Relaxed structures from a DFT study of interstitial H in amorphous In-Zn oxide (In:Zn = 1:5)

They can include metastable forms and reference structures, such as a clean host or a free molecule. Learned potentials proposed many of the starting structures, and made any amorphous part.

A periodic cell (HIn12O78Zn60, charge +1), relaxed in r2SCAN:
151
Lattice="12.3083 0 0 0 12.3083 0 0 0 12.3083" pbc="T T T"
Zn 9.798 8.272 0.026
O 0.435 0.204 0.127
O 2.809 4.973 0.071
Zn 7.451 6.211 0.194
Zn 8.533 10.907 0.239
Zn 6.261 0.058 0.298
O 9.578 5.567 0.375
Zn 6.287 2.873 0.642
Zn 9.387 1.892 0.852
O 0.41 6.895 1.022
O 3.001 8.253 1.044
Zn 11.219 11.622 0.979
O 3.057 1.416 1.073
O 4.89 3.988 1.342
Zn 3.594 10.003 1.341
Zn 3.057 3.335 1.407
O 5.078 11.073 1.428
In 0.762 8.856 1.645
O 7.937 2.862 1.681
In 2.258 6.104 1.705
Zn 1.427 0.479 1.757
Zn 5.036 7.583 1.754
Zn 8.645 4.57 1.94
In 11.091 5.974 1.92
O 9.87 7.827 1.954
O 10.417 0.767 2.092
O 6.003 1.118 2.066
O 8.405 10.666 2.186
O 7.269 5.911 2.297
O 11.834 10.308 2.35
O 1.798 4.245 2.525
O 2.537 11.195 2.493
In 4.215 0.337 2.635
Zn 6.55 10.521 2.57
O 10.361 4.131 2.756
Zn 5.519 4.957 2.875
O 4.056 6.356 2.929
Zn 8.008 7.612 2.903
O 6.24 8.574 2.88
Zn 9.969 9.533 2.943
Zn 11.283 2.26 3.067
Zn 9.114 12.183 3.208
Zn 6.997 2.225 3.304
O 0.524 0.973 3.418
O 1.547 8.326 3.5
O 12.053 5.87 3.857
Zn 12.032 11.475 3.97
Zn 2.26 10.101 4.139
O 5.812 3.525 4.192
Zn 1.356 4.596 4.321
O 10.217 10.987 4.342
O 8.161 1.073 4.35
Zn 3.159 7.3 4.373
O 5.843 11.113 4.415
O 8.752 8.491 4.509
Zn 10.653 4.699 4.632
O 3.655 0.87 4.693
Zn 5.713 9.098 4.668
Zn 0.404 7.386 4.812
O 3.721 9.084 4.912
O 10.975 2.745 4.974
In 1.609 1.057 5.261
O 1.198 11.238 5.306
O 2.029 6.138 5.424
Zn 4.655 2.432 5.477
Zn 7.195 12.148 5.464
Zn 9.302 2.061 5.568
O 1.554 3.147 5.561
Zn 8.389 7.184 5.81
Zn 4.596 11.776 5.798
Zn 6.357 4.365 5.865
O 11.793 8.666 5.886
O 9.966 5.871 5.979
In 9.832 9.76 5.987
O 8.003 3.368 6.282
O 5.831 1.077 6.444
Zn 12.186 2.843 6.513
O 5.827 8.578 6.509
O 7.182 5.936 6.589
O 8.069 10.898 6.649
O 4.51 3.987 6.683
Zn 2.893 5.125 6.862
Zn 3.825 8.879 6.852
Zn 0.538 10.083 6.875
Zn 10.992 7.251 7.006
O 11.111 11.021 7.221
O 0.856 1.23 7.361
O 9.229 1.3 7.37
O 9.277 8.142 7.434
In 8.953 4.766 7.46
Zn 5.834 6.933 7.503
Zn 7.321 1.942 7.592
Zn 6.597 9.993 7.555
O 4.657 10.967 7.61
O 10.925 3.768 7.695
O 3.713 6.921 7.671
O 2.182 9.418 7.805
Zn 9.375 11.786 7.861
O 0.066 6.788 8.181
Zn 5.068 0.491 8.319
Zn 1.832 7.566 8.328
O 1.817 4.253 8.355
Zn 12.27 4.878 8.438
Zn 12.15 12.23 8.465
Zn 1.957 2.267 8.603
Zn 4.683 3.608 8.64
Zn 10.25 2.27 8.691
O 6.613 3.413 8.81
O 3.846 1.819 8.98
O 6.833 0.543 9.098
Zn 3.358 10.367 9.17
O 7.208 9.399 9.27
O 8.998 5.562 9.401
O 6.348 6.819 9.385
In 8.647 7.74 9.432
Zn 4.287 6.791 9.589
O 0.233 10.734 9.627
O 9.387 11.392 9.733
O 11.413 1.193 9.8
Zn 7.023 5.026 9.835
O 4.124 4.905 10.029
Zn 7.447 11.249 9.957
O 8.986 2.683 10.179
Zn 12.061 6.964 10.229
O 4.126 8.749 10.199
Zn 10.814 10.176 10.246
Zn 7.062 2.136 10.316
O 1.789 6.955 10.26
O 12.024 4.985 10.44
In 1.972 4.726 10.513
O 10.604 8.164 10.454
O 3.106 11.658 10.603
Zn 9.684 0.785 10.71
O 1.789 2.509 10.689
In 6.134 8.682 11.009
In 3.538 1.333 11.138
In 10.082 4.308 11.085
Zn 1.259 11.397 11.08
Zn 0.052 1.919 11.422
Zn 2.681 8.216 11.415
H 0.372 9.249 11.363
O 8.057 7.828 11.534
O 5.587 1.622 11.557
O 6.801 4.536 11.684
O 6.774 10.629 11.696
Zn 4.828 5.113 11.949
O 1.129 9.484 11.923
O 8.357 0.548 12.12
O 10.317 10.254 12.217
O 10.894 2.781 12.297
O 5.475 7.063 12.294

A periodic cell (HIn12O78Zn60, charge +1), relaxed in HSE06:
151
Lattice="12.3083 0 0 0 12.3083 0 0 0 12.3083" pbc="T T T"
Zn 9.79 8.27 0.018
O 0.433 0.2 0.133
O 2.797 4.977 0.059
Zn 7.433 6.213 0.189
Zn 6.245 0.057 0.292
Zn 8.524 10.918 0.253
O 9.602 5.56 0.365
Zn 6.27 2.868 0.656
Zn 9.37 1.88 0.861
O 3.011 8.28 1.048
Zn 11.223 11.611 0.984
O 3.055 1.419 1.073
O 0.42 6.893 1.052
O 4.881 3.999 1.336
Zn 3.582 10.044 1.317
Zn 3.053 3.339 1.397
O 5.082 11.091 1.436
In 0.774 8.846 1.648
O 7.929 2.867 1.685
In 2.26 6.089 1.693
Zn 5.025 7.59 1.748
Zn 1.427 0.488 1.757
Zn 8.649 4.573 1.913
In 11.09 5.981 1.924
O 9.87 7.818 1.947
O 10.412 0.763 2.095
O 5.986 1.135 2.074
O 8.398 10.668 2.196
O 7.271 5.917 2.284
O 11.845 10.291 2.344
O 1.801 4.25 2.518
O 2.549 11.216 2.499
In 4.21 0.353 2.627
Zn 6.542 10.517 2.583
O 10.36 4.151 2.747
Zn 5.522 4.957 2.867
O 4.041 6.355 2.909
Zn 8 7.618 2.901
O 6.229 8.573 2.887
Zn 9.968 9.527 2.94
Zn 11.276 2.257 3.072
Zn 9.125 12.174 3.221
Zn 7.001 2.223 3.309
O 0.521 0.969 3.422
O 1.547 8.339 3.499
O 12.051 5.872 3.851
Zn 12.039 11.466 3.961
Zn 2.272 10.104 4.135
O 5.822 3.537 4.2
Zn 1.366 4.594 4.316
O 10.229 10.973 4.343
O 8.165 1.068 4.356
Zn 3.153 7.3 4.354
O 5.85 11.109 4.432
O 8.766 8.484 4.507
Zn 10.657 4.705 4.625
O 3.653 0.873 4.686
Zn 5.699 9.106 4.676
Zn 0.413 7.382 4.801
O 3.715 9.076 4.919
O 10.957 2.751 4.968
In 1.612 1.051 5.25
O 1.206 11.242 5.298
O 2.038 6.133 5.415
Zn 4.66 2.436 5.47
O 1.541 3.126 5.54
Zn 7.201 12.146 5.474
Zn 9.291 2.064 5.58
Zn 8.415 7.187 5.822
Zn 4.605 11.79 5.801
Zn 6.362 4.361 5.883
O 11.793 8.658 5.882
O 9.98 5.875 5.986
In 9.839 9.758 5.983
O 8.011 3.377 6.311
O 5.834 1.079 6.447
Zn 12.179 2.823 6.499
O 5.822 8.581 6.515
O 7.191 5.941 6.579
O 8.081 10.886 6.646
O 4.511 3.984 6.688
Zn 2.902 5.136 6.866
Zn 3.821 8.871 6.856
Zn 0.541 10.079 6.857
Zn 10.997 7.264 7.019
O 11.11 11.011 7.219
O 0.861 1.222 7.348
O 9.226 1.296 7.376
O 9.283 8.152 7.444
In 8.97 4.78 7.45
Zn 5.85 6.937 7.5
Zn 7.325 1.946 7.611
Zn 6.606 9.986 7.557
O 4.657 10.974 7.616
O 10.933 3.771 7.684
O 3.71 6.922 7.676
O 2.181 9.42 7.811
Zn 9.376 11.78 7.859
O 0.068 6.784 8.187
Zn 5.079 0.493 8.322
Zn 1.832 7.574 8.348
O 1.818 4.25 8.357
Zn 12.273 4.875 8.444
Zn 12.14 12.229 8.466
Zn 1.957 2.265 8.595
Zn 4.675 3.599 8.647
Zn 10.245 2.284 8.685
O 6.598 3.403 8.824
O 3.839 1.808 8.983
O 6.836 0.536 9.111
Zn 3.37 10.37 9.174
O 7.22 9.391 9.273
O 8.997 5.569 9.38
O 6.345 6.813 9.381
In 8.652 7.735 9.433
Zn 4.297 6.789 9.583
O 0.224 10.741 9.639
O 9.389 11.403 9.734
O 11.409 1.203 9.785
Zn 7.036 5.02 9.831
O 4.114 4.905 10.03
Zn 7.458 11.243 9.975
O 8.986 2.704 10.172
Zn 12.056 6.953 10.223
O 4.134 8.75 10.207
Zn 7.052 2.133 10.322
O 1.789 6.95 10.269
Zn 10.806 10.178 10.253
O 12.021 4.974 10.443
O 10.6 8.162 10.448
In 1.976 4.724 10.505
O 3.104 11.662 10.616
Zn 9.675 0.803 10.698
O 1.796 2.511 10.694
In 6.142 8.676 10.997
In 3.531 1.332 11.13
In 10.092 4.295 11.095
Zn 1.257 11.389 11.086
Zn 0.05 1.907 11.412
Zn 2.687 8.21 11.42
H 0.376 9.255 11.374
O 8.054 7.816 11.519
O 5.566 1.621 11.562
O 6.799 4.536 11.681
O 6.768 10.612 11.701
Zn 4.829 5.115 11.942
O 1.129 9.475 11.935
O 8.343 0.55 12.11
O 10.301 10.254 12.222
O 10.875 2.753 12.28
O 5.47 7.077 12.285

A periodic cell (HIn12O78Zn60, charge -1), relaxed in r2SCAN:
151
Lattice="12.3083 0 0 0 12.3083 0 0 0 12.3083" pbc="T T T"
O 2.846 4.896 0.064
O 5.606 7.031 0.095
Zn 7.489 6.233 0.239
Zn 8.592 10.911 0.213
Zn 6.272 0.045 0.273
O 0.33 0.381 0.302
O 9.546 5.553 0.38
Zn 3.325 10.595 0.407
Zn 6.336 2.949 0.58
Zn 9.386 1.883 0.851
O 3.098 1.427 1.142
O 0.424 6.947 1.069
O 3.041 7.984 1.094
Zn 11.203 11.617 1.101
O 4.976 10.973 1.224
O 4.951 4.018 1.37
Zn 3.141 3.335 1.464
O 7.927 2.844 1.684
In 2.307 6.085 1.693
In 1 8.906 1.68
Zn 4.879 7.695 1.772
Zn 1.461 0.562 1.868
In 11.085 6.03 1.89
O 9.842 7.833 1.885
Zn 8.672 4.539 1.962
O 10.362 0.78 2.148
O 6.037 0.971 2.075
O 8.393 10.631 2.155
O 7.335 5.866 2.384
O 11.867 10.243 2.373
Zn 6.489 10.438 2.359
O 1.812 4.239 2.515
O 2.518 11.228 2.477
In 4.269 0.149 2.65
O 10.404 4.142 2.741
O 6.238 8.557 2.845
Zn 5.56 5.014 2.909
Zn 8.001 7.611 2.91
Zn 10.004 9.489 2.946
Zn 11.236 2.266 3.107
O 4.099 6.335 3.072
Zn 9.056 12.13 3.218
Zn 6.952 2.179 3.265
O 0.484 1.021 3.499
O 1.631 8.354 3.597
O 12.012 5.902 3.862
Zn 12.071 11.444 3.953
Zn 2.397 10.118 4.119
O 5.795 3.479 4.18
O 5.771 11.147 4.229
O 8.125 1.049 4.348
Zn 1.267 4.656 4.255
O 10.242 11.003 4.333
Zn 3.215 7.288 4.511
O 8.895 8.434 4.454
Zn 10.575 4.746 4.617
Zn 5.687 9.128 4.628
O 3.617 0.851 4.691
Zn 0.425 7.405 4.797
O 10.903 2.78 4.998
O 3.767 9.091 5.095
In 1.603 1.069 5.306
O 1.232 11.234 5.281
Zn 7.126 12.099 5.41
Zn 4.685 2.36 5.451
O 2.001 6.112 5.485
Zn 9.25 2.024 5.584
O 1.52 3.229 5.566
Zn 4.567 11.735 5.713
Zn 6.317 4.322 5.849
Zn 8.178 7.316 5.872
O 11.751 8.646 5.854
In 9.841 9.734 5.943
O 9.873 5.879 5.964
O 6.414 8.38 6.221
O 7.946 3.299 6.299
O 5.786 1.007 6.439
Zn 12.121 2.877 6.51
O 7.129 5.837 6.642
O 8.119 10.903 6.563
O 4.444 3.898 6.671
Zn 2.653 4.688 6.656
Zn 0.505 10.059 6.761
Zn 10.955 7.2 6.963
Zn 3.788 9.151 7.083
O 0.796 1.308 7.34
O 4.923 10.751 7.329
O 11.137 11.005 7.258
O 9.186 1.267 7.397
In 8.88 4.758 7.432
Zn 5.776 6.968 7.428
O 9.286 8.155 7.435
Zn 6.712 9.854 7.451
Zn 7.23 1.866 7.589
O 10.868 3.778 7.711
O 3.828 7.236 7.689
O 1.981 9.396 7.844
Zn 9.367 11.745 7.838
O 0.058 6.762 8.135
Zn 1.872 7.469 8.246
H 2.959 12.051 8.174
Zn 4.868 0.276 8.313
O 1.753 4.188 8.371
Zn 12.095 12.294 8.433
Zn 12.213 4.872 8.485
Zn 4.665 3.617 8.647
Zn 1.963 2.202 8.664
Zn 10.185 2.279 8.695
O 6.593 3.401 8.801
O 6.682 0.479 9.081
O 3.865 1.845 9.073
Zn 2.4 10.851 9.145
O 7.22 9.394 9.24
O 6.407 6.832 9.33
O 9.004 5.54 9.395
In 8.629 7.731 9.416
Zn 4.333 6.873 9.606
O 0.388 10.895 9.683
O 9.439 11.366 9.717
O 11.403 1.228 9.804
Zn 6.992 5.035 9.808
Zn 7.458 11.228 9.892
O 4.13 4.976 9.992
O 8.936 2.652 10.181
O 1.774 6.96 10.241
Zn 12.09 7.02 10.209
Zn 10.931 10.164 10.233
Zn 7.01 2.094 10.265
O 10.617 8.2 10.397
O 4.179 8.676 10.376
In 1.984 4.756 10.506
O 12.001 5.018 10.465
Zn 9.683 0.771 10.7
O 1.758 2.531 10.717
O 3.026 11.701 10.997
In 10.023 4.335 11.054
In 6.158 8.682 11.052
In 3.531 1.41 11.223
Zn 0.019 2.003 11.445
Zn 1.038 11.436 11.388
O 8.102 7.85 11.517
Zn 2.659 8.192 11.472
O 5.604 1.647 11.588
O 6.822 4.558 11.665
O 6.851 10.635 11.671
Zn 4.848 5.186 11.968
O 8.383 0.543 12.115
O 1.604 9.758 12.196
O 10.399 10.308 12.192
O 10.835 2.831 12.282
Zn 9.846 8.332 12.294

A periodic cell (HIn12O78Zn60, charge -1), relaxed in HSE06:
151
Lattice="12.3083 0 0 0 12.3083 0 0 0 12.3083" pbc="T T T"
O 2.835 4.897 0.053
O 5.605 7.035 0.091
Zn 7.479 6.228 0.235
Zn 8.585 10.925 0.23
Zn 6.26 0.047 0.275
O 0.333 0.369 0.296
O 9.566 5.548 0.369
Zn 3.342 10.611 0.395
Zn 6.322 2.948 0.59
Zn 9.373 1.876 0.853
O 3.095 1.431 1.136
O 0.422 6.946 1.09
O 3.035 7.967 1.103
Zn 11.21 11.609 1.1
O 4.979 10.991 1.235
O 4.94 4.024 1.367
Zn 3.133 3.34 1.452
O 7.922 2.846 1.686
In 2.308 6.079 1.678
In 1.005 8.894 1.677
Zn 4.882 7.678 1.775
Zn 1.461 0.562 1.863
Zn 8.676 4.54 1.937
In 11.083 6.036 1.894
O 9.842 7.826 1.884
O 10.364 0.779 2.145
O 6.022 0.982 2.087
O 8.388 10.639 2.166
O 7.34 5.869 2.372
O 11.879 10.233 2.365
Zn 6.482 10.442 2.382
O 1.814 4.253 2.506
O 2.533 11.25 2.488
In 4.262 0.167 2.642
O 10.403 4.161 2.732
Zn 5.563 5.005 2.908
Zn 7.996 7.615 2.91
O 6.232 8.56 2.853
Zn 10.002 9.485 2.944
Zn 11.232 2.267 3.107
O 4.097 6.327 3.068
Zn 9.075 12.128 3.23
Zn 6.961 2.175 3.271
O 0.485 1.02 3.5
O 1.629 8.364 3.593
O 12.009 5.904 3.858
Zn 12.078 11.437 3.944
Zn 2.4 10.12 4.113
O 5.811 3.484 4.193
Zn 1.271 4.661 4.246
O 5.777 11.146 4.248
O 10.254 10.987 4.334
O 8.135 1.046 4.354
Zn 3.21 7.288 4.498
O 8.895 8.434 4.458
Zn 10.575 4.755 4.612
Zn 5.685 9.132 4.639
O 3.613 0.856 4.692
Zn 0.429 7.404 4.786
O 10.892 2.789 4.988
O 3.765 9.09 5.093
In 1.605 1.065 5.296
O 1.236 11.238 5.274
Zn 4.693 2.359 5.446
Zn 7.135 12.099 5.418
O 1.517 3.22 5.549
O 2.007 6.106 5.476
Zn 9.245 2.032 5.595
Zn 4.576 11.746 5.718
O 11.745 8.639 5.848
Zn 6.32 4.314 5.877
Zn 8.178 7.334 5.891
In 9.842 9.731 5.94
O 9.88 5.888 5.966
O 6.411 8.391 6.235
O 7.959 3.311 6.327
O 5.795 1.008 6.443
Zn 12.118 2.867 6.494
Zn 2.647 4.67 6.644
O 7.136 5.842 6.638
O 8.127 10.894 6.564
O 4.443 3.889 6.675
Zn 0.499 10.056 6.743
Zn 10.954 7.213 6.975
Zn 3.78 9.154 7.079
O 0.793 1.304 7.317
O 4.91 10.763 7.344
O 11.132 10.998 7.252
O 9.191 1.266 7.399
In 8.895 4.781 7.422
Zn 5.786 6.972 7.433
O 9.287 8.163 7.448
Zn 6.708 9.865 7.463
Zn 7.241 1.871 7.606
O 10.876 3.786 7.696
O 3.834 7.245 7.701
O 1.972 9.396 7.838
Zn 9.367 11.743 7.835
O 0.06 6.757 8.138
H 2.895 12.081 8.141
Zn 4.898 0.285 8.318
Zn 1.873 7.479 8.267
O 1.756 4.178 8.372
Zn 12.084 12.295 8.427
Zn 12.219 4.868 8.489
Zn 1.961 2.191 8.66
Zn 10.183 2.298 8.687
Zn 4.656 3.608 8.654
O 6.578 3.39 8.813
O 6.703 0.472 9.093
O 3.863 1.828 9.076
Zn 2.371 10.869 9.121
O 7.223 9.386 9.249
O 6.415 6.822 9.33
O 9.008 5.54 9.382
In 8.623 7.723 9.418
Zn 4.35 6.873 9.604
O 0.375 10.901 9.689
O 9.44 11.376 9.716
O 11.402 1.24 9.785
Zn 7.007 5.022 9.807
Zn 7.469 11.218 9.918
O 4.123 4.976 9.995
O 8.938 2.67 10.173
O 1.771 6.952 10.248
Zn 12.082 7.007 10.199
Zn 10.916 10.161 10.237
Zn 7.004 2.089 10.273
O 10.61 8.196 10.392
O 4.196 8.663 10.405
In 1.99 4.753 10.498
O 12 5.007 10.464
Zn 9.677 0.787 10.684
O 1.766 2.532 10.718
O 3.026 11.709 10.993
In 10.033 4.329 11.058
In 6.168 8.676 11.054
In 3.525 1.407 11.216
Zn 0.017 1.989 11.434
Zn 1.05 11.418 11.39
O 8.099 7.838 11.508
Zn 2.666 8.179 11.48
O 5.587 1.645 11.594
O 6.819 4.552 11.665
O 6.848 10.62 11.686
Zn 4.848 5.184 11.966
O 8.374 0.547 12.102
O 1.626 9.755 12.215
O 10.383 10.306 12.197
O 10.822 2.81 12.264
Zn 9.839 8.326 12.288

A periodic cell (HIn12O78Zn60, charge -1), relaxed in r2SCAN:
151
Lattice="12.3083 0 0 0 12.3083 0 0 0 12.3083" pbc="T T T"
Zn 9.826 8.275 0.038
O 2.826 4.886 0.072
O 5.551 7.011 0.056
Zn 6.256 0.006 0.213
O 0.385 0.24 0.15
Zn 7.47 6.185 0.247
Zn 8.557 10.903 0.235
O 9.59 5.54 0.381
Zn 3.266 10.535 0.539
Zn 6.326 2.843 0.607
Zn 9.399 1.857 0.838
O 3.033 1.436 1.002
O 0.38 6.941 0.979
Zn 11.22 11.6 1.02
O 3.036 7.998 1.133
O 4.967 11.004 1.219
Zn 3.085 3.331 1.448
O 4.933 3.933 1.358
In 0.903 8.902 1.628
O 7.958 2.83 1.677
In 2.251 6.077 1.672
Zn 1.396 0.521 1.78
Zn 4.889 7.676 1.767
In 11.098 6.005 1.913
O 6.073 0.999 1.997
Zn 8.685 4.529 1.962
O 9.828 7.815 1.955
O 10.38 0.74 2.118
O 8.343 10.629 2.165
O 7.336 5.872 2.337
O 11.825 10.26 2.349
Zn 6.432 10.485 2.426
O 2.509 11.24 2.398
In 4.213 0.304 2.471
O 1.772 4.238 2.516
O 10.41 4.121 2.748
Zn 5.577 4.973 2.86
Zn 7.971 7.63 2.893
O 6.213 8.562 2.873
Zn 9.971 9.52 2.922
O 4.097 6.26 2.967
Zn 11.275 2.247 3.073
Zn 9.049 12.135 3.199
Zn 6.973 2.166 3.265
O 0.498 0.986 3.446
O 1.542 8.354 3.527
O 12.052 5.89 3.848
Zn 12.035 11.448 3.952
Zn 2.369 10.131 4.051
O 5.896 3.536 4.176
Zn 1.359 4.592 4.32
Zn 3.144 7.248 4.297
O 10.203 10.972 4.323
O 5.811 11.13 4.314
O 8.123 1.032 4.361
O 3.658 1.164 4.366
O 8.757 8.479 4.515
Zn 10.679 4.699 4.625
Zn 5.685 9.144 4.661
Zn 0.413 7.404 4.801
O 3.721 9.004 4.884
O 10.95 2.749 4.98
In 1.694 1.027 5.248
O 1.208 11.204 5.244
Zn 4.63 2.528 5.39
O 2.014 6.136 5.431
Zn 9.286 2.025 5.538
Zn 4.441 11.986 5.473
Zn 7.132 12.092 5.463
O 1.556 3.143 5.563
Zn 8.427 7.161 5.803
Zn 6.396 4.372 5.855
O 11.812 8.655 5.917
O 9.997 5.86 5.991
In 9.859 9.744 5.972
O 8.023 3.356 6.292
O 5.781 1.058 6.404
Zn 12.187 2.809 6.489
O 5.773 8.598 6.53
O 7.207 5.94 6.604
O 8.079 10.876 6.641
O 4.532 4.012 6.674
Zn 3.739 8.691 6.786
Zn 0.602 10.09 6.832
Zn 2.883 5.117 6.854
Zn 11.017 7.246 7.035
O 11.147 11.016 7.188
O 0.852 1.223 7.346
H 4.275 10.92 7.346
O 9.262 1.28 7.351
O 9.292 8.133 7.438
In 8.984 4.748 7.467
Zn 5.858 6.939 7.521
Zn 7.349 1.928 7.571
Zn 6.696 9.894 7.578
O 10.952 3.763 7.701
O 3.7 6.876 7.71
Zn 9.415 11.766 7.843
O 2.247 9.419 7.852
O 0.067 6.792 8.238
O 4.795 10.879 8.184
Zn 5.117 0.556 8.273
O 1.83 4.247 8.354
Zn 1.816 7.584 8.403
Zn 12.18 12.212 8.441
Zn 12.283 4.88 8.459
Zn 1.962 2.255 8.567
Zn 4.694 3.603 8.629
Zn 10.28 2.25 8.676
O 6.623 3.396 8.801
O 3.846 1.806 8.992
O 6.898 0.538 9.064
O 7.271 9.334 9.299
O 9.008 5.541 9.408
O 6.34 6.788 9.398
Zn 3.303 10.249 9.438
In 8.703 7.712 9.456
Zn 4.291 6.76 9.628
O 0.295 10.712 9.585
O 9.448 11.328 9.707
O 11.431 1.162 9.787
Zn 7.028 5.005 9.845
Zn 7.497 11.217 9.914
O 4.146 4.869 10.046
O 9.017 2.668 10.154
Zn 7.103 2.117 10.301
O 1.806 6.922 10.304
Zn 12.1 6.957 10.335
O 4.141 8.659 10.329
Zn 10.909 10.117 10.273
In 1.991 4.686 10.514
O 12.038 4.964 10.461
O 10.619 8.133 10.466
O 1.769 2.485 10.644
Zn 9.719 0.734 10.68
O 3.133 11.597 10.898
In 3.534 1.353 11.135
In 10.086 4.293 11.089
In 6.174 8.624 11.05
Zn 1.134 11.332 11.142
Zn 0.05 1.92 11.411
O 5.607 1.606 11.518
O 8.095 7.788 11.549
Zn 2.66 8.121 11.545
O 6.835 4.504 11.689
O 6.827 10.598 11.651
Zn 4.852 5.103 11.989
O 8.388 0.532 12.069
O 1.613 9.725 12.161
O 10.338 10.249 12.213
O 10.896 2.769 12.298

A periodic cell (HIn12O78Zn60, charge -1), relaxed in HSE06:
151
Lattice="12.3083 0 0 0 12.3083 0 0 0 12.3083" pbc="T T T"
O 5.547 7.025 0.044
Zn 9.821 8.266 0.029
O 2.815 4.876 0.062
Zn 6.252 0.011 0.202
O 0.392 0.235 0.166
Zn 7.456 6.187 0.238
Zn 8.55 10.905 0.244
O 9.617 5.539 0.367
Zn 3.27 10.574 0.544
Zn 6.312 2.833 0.625
Zn 9.391 1.846 0.85
O 3.046 1.433 0.999
O 0.382 6.934 1.005
Zn 11.229 11.588 1.023
O 3.026 7.968 1.136
O 4.98 11.026 1.219
Zn 3.089 3.327 1.448
O 4.931 3.945 1.352
In 0.917 8.885 1.629
O 7.96 2.842 1.676
In 2.255 6.062 1.657
Zn 1.416 0.52 1.793
Zn 4.889 7.663 1.767
Zn 8.692 4.539 1.935
In 11.1 6.008 1.922
O 9.829 7.804 1.947
O 6.075 1.026 1.982
O 10.382 0.732 2.124
O 8.34 10.626 2.17
O 7.342 5.885 2.317
O 11.838 10.241 2.337
Zn 6.429 10.484 2.437
O 2.538 11.249 2.407
In 4.237 0.312 2.475
O 1.786 4.247 2.515
O 10.409 4.139 2.74
Zn 5.586 4.971 2.857
Zn 7.962 7.641 2.897
O 6.2 8.568 2.886
Zn 9.98 9.509 2.916
O 4.099 6.252 2.961
Zn 11.281 2.232 3.088
Zn 9.059 12.123 3.212
Zn 6.988 2.167 3.265
O 0.513 0.979 3.46
O 1.542 8.352 3.521
O 12.05 5.881 3.848
Zn 12.038 11.447 3.937
Zn 2.368 10.126 4.056
O 5.931 3.556 4.183
O 3.675 1.223 4.306
Zn 1.372 4.571 4.323
Zn 3.139 7.232 4.287
O 10.213 10.954 4.319
O 5.768 11.163 4.301
O 8.123 1.021 4.364
O 8.778 8.468 4.514
Zn 10.677 4.699 4.621
Zn 5.644 9.184 4.664
Zn 0.419 7.395 4.789
O 3.702 8.977 4.893
O 10.924 2.749 4.972
O 1.186 11.189 5.234
In 1.742 0.995 5.258
Zn 4.652 2.535 5.378
O 2.02 6.117 5.426
O 1.539 3.103 5.547
Zn 4.367 12.014 5.492
Zn 7.089 12.102 5.46
Zn 9.268 2.021 5.551
Zn 8.449 7.164 5.816
Zn 6.407 4.371 5.88
O 11.807 8.642 5.908
O 10.008 5.864 5.998
In 9.86 9.745 5.965
O 8.044 3.376 6.315
O 5.809 1.096 6.413
Zn 12.175 2.764 6.468
O 5.766 8.614 6.53
O 7.213 5.952 6.601
O 8.073 10.875 6.62
O 4.537 4.016 6.677
Zn 3.733 8.714 6.798
Zn 0.596 10.083 6.814
Zn 2.896 5.128 6.861
Zn 11.02 7.259 7.045
O 11.13 10.995 7.199
O 0.844 1.211 7.351
O 9.261 1.28 7.361
O 9.297 8.144 7.445
H 4.277 10.949 7.375
In 9.007 4.763 7.463
Zn 5.864 6.954 7.511
Zn 7.353 1.939 7.581
Zn 6.701 9.896 7.577
O 10.961 3.761 7.687
O 3.697 6.886 7.712
Zn 9.396 11.76 7.832
O 2.236 9.416 7.867
O 0.07 6.781 8.237
O 4.797 10.881 8.205
Zn 5.12 0.562 8.257
O 1.839 4.242 8.36
Zn 1.816 7.584 8.416
Zn 12.159 12.208 8.449
Zn 12.293 4.867 8.456
Zn 1.966 2.246 8.56
Zn 4.687 3.597 8.634
Zn 10.279 2.264 8.674
O 6.614 3.402 8.805
O 3.846 1.801 9.005
O 6.894 0.539 9.074
O 7.28 9.329 9.297
O 9.007 5.554 9.386
O 6.33 6.792 9.391
Zn 3.318 10.252 9.448
In 8.707 7.713 9.453
Zn 4.294 6.761 9.621
O 0.279 10.724 9.607
O 9.438 11.339 9.703
O 11.417 1.168 9.785
Zn 7.037 5.012 9.838
Zn 7.494 11.217 9.928
O 4.138 4.873 10.048
O 9.015 2.692 10.15
Zn 7.087 2.126 10.296
O 1.803 6.914 10.311
Zn 12.091 6.941 10.315
O 4.145 8.66 10.341
Zn 10.89 10.121 10.272
In 1.995 4.68 10.509
O 12.034 4.95 10.456
O 10.614 8.13 10.454
O 1.774 2.484 10.65
Zn 9.698 0.749 10.666
O 3.127 11.608 10.911
In 6.182 8.617 11.034
In 3.528 1.354 11.135
In 10.098 4.279 11.1
Zn 1.134 11.318 11.16
Zn 0.049 1.901 11.408
O 5.592 1.61 11.516
O 8.092 7.778 11.531
Zn 2.663 8.115 11.551
O 6.833 4.506 11.681
O 6.823 10.58 11.653
Zn 4.854 5.1 11.983
O 8.382 0.529 12.069
O 1.632 9.72 12.183
O 10.325 10.246 12.215
O 10.883 2.746 12.285
